Relaxed surfaces of TbP (Fm-3m)

Miller indices refer to the conventional cell with roughly a = 5.7 Å. A slab's termination, or an adsorbate's site, needn't be the most stable one. Unless it was free, the lattice is the bulk crystal's, which may come from another functional.

A (100) slab (3 P and 3 Tb atoms), relaxed in r2SCAN:
6
Lattice="4.029 0 0 0 4.029 0 0 0 21.0779" pbc="T T F"
P 2.015 2.015 7.671
Tb 0 0 7.784
P 0 0 10.539
Tb 2.015 2.015 10.539
Tb 0 0 13.293
P 2.015 2.015 13.407

A (100) slab with H added as an adsorbate (1 H, 6 P and 6 Tb atoms), relaxed in r2SCAN with the first 8 atoms held:
13
Lattice="4.029 4.029 0 -4.029 4.029 0 0 0 21.0779" pbc="T T F"
P -2.015 2.015 6.421
P 2.015 2.015 6.421
Tb 0 0 6.534
Tb 0 4.029 6.534
P 0 0 9.289
Tb -2.015 2.015 9.289
Tb 2.015 2.015 9.289
P 0 4.029 9.289
Tb -0.065 4.005 12.001
Tb 3.964 4.053 12.001
P 1.959 2.015 12.22
P 1.878 6.044 12.191
H -1.062 2.015 13.178

A (100) slab with H added as an adsorbate (1 H, 6 P and 6 Tb atoms), relaxed in r2SCAN with the first 8 atoms held:
13
Lattice="4.029 4.029 0 -4.029 4.029 0 0 0 21.0779" pbc="T T F"
P -2.015 2.015 6.421
P 2.015 2.015 6.421
Tb 0 0 6.534
Tb 0 4.029 6.534
P 0 0 9.289
Tb -2.015 2.015 9.289
Tb 2.015 2.015 9.289
P 0 4.029 9.289
Tb -0.047 3.982 11.982
Tb 3.978 3.978 12.006
P 1.939 1.939 12.208
P 1.965 5.994 12.226
H 2.511 2.511 13.408

A (100) slab with H added as an adsorbate (1 H, 6 P and 6 Tb atoms), relaxed in r2SCAN with the first 8 atoms held:
13
Lattice="4.029 4.029 0 -4.029 4.029 0 0 0 21.0779" pbc="T T F"
P -2.015 2.015 6.421
P 2.015 2.015 6.421
Tb 0 0 6.534
Tb 0 4.029 6.534
P 0 0 9.289
Tb -2.015 2.015 9.289
Tb 2.015 2.015 9.289
P 0 4.029 9.289
Tb 0 0 11.986
Tb 0 4.029 11.986
P -2.015 2.015 12.23
P 2.015 2.015 12.249
H 2.015 2.015 13.675

A (100) slab with CO added as an adsorbate (1 C, 1 O, 6 P and 6 Tb atoms), relaxed in r2SCAN with the first 8 atoms held:
14
Lattice="4.029 4.029 0 -4.029 4.029 0 0 0 21.0779" pbc="T T F"
P -2.015 2.015 6.421
P 2.015 2.015 6.421
Tb 0 0 6.534
Tb 0 4.029 6.534
P 0 0 9.289
Tb -2.015 2.015 9.289
Tb 2.015 2.015 9.289
P 0 4.029 9.289
Tb -0.001 4.028 12.043
Tb 0.004 0.004 12.085
P 2.011 2.011 12.171
P 2.012 6.041 12.175
C 3.646 3.646 14.633
O 3.408 3.408 15.711
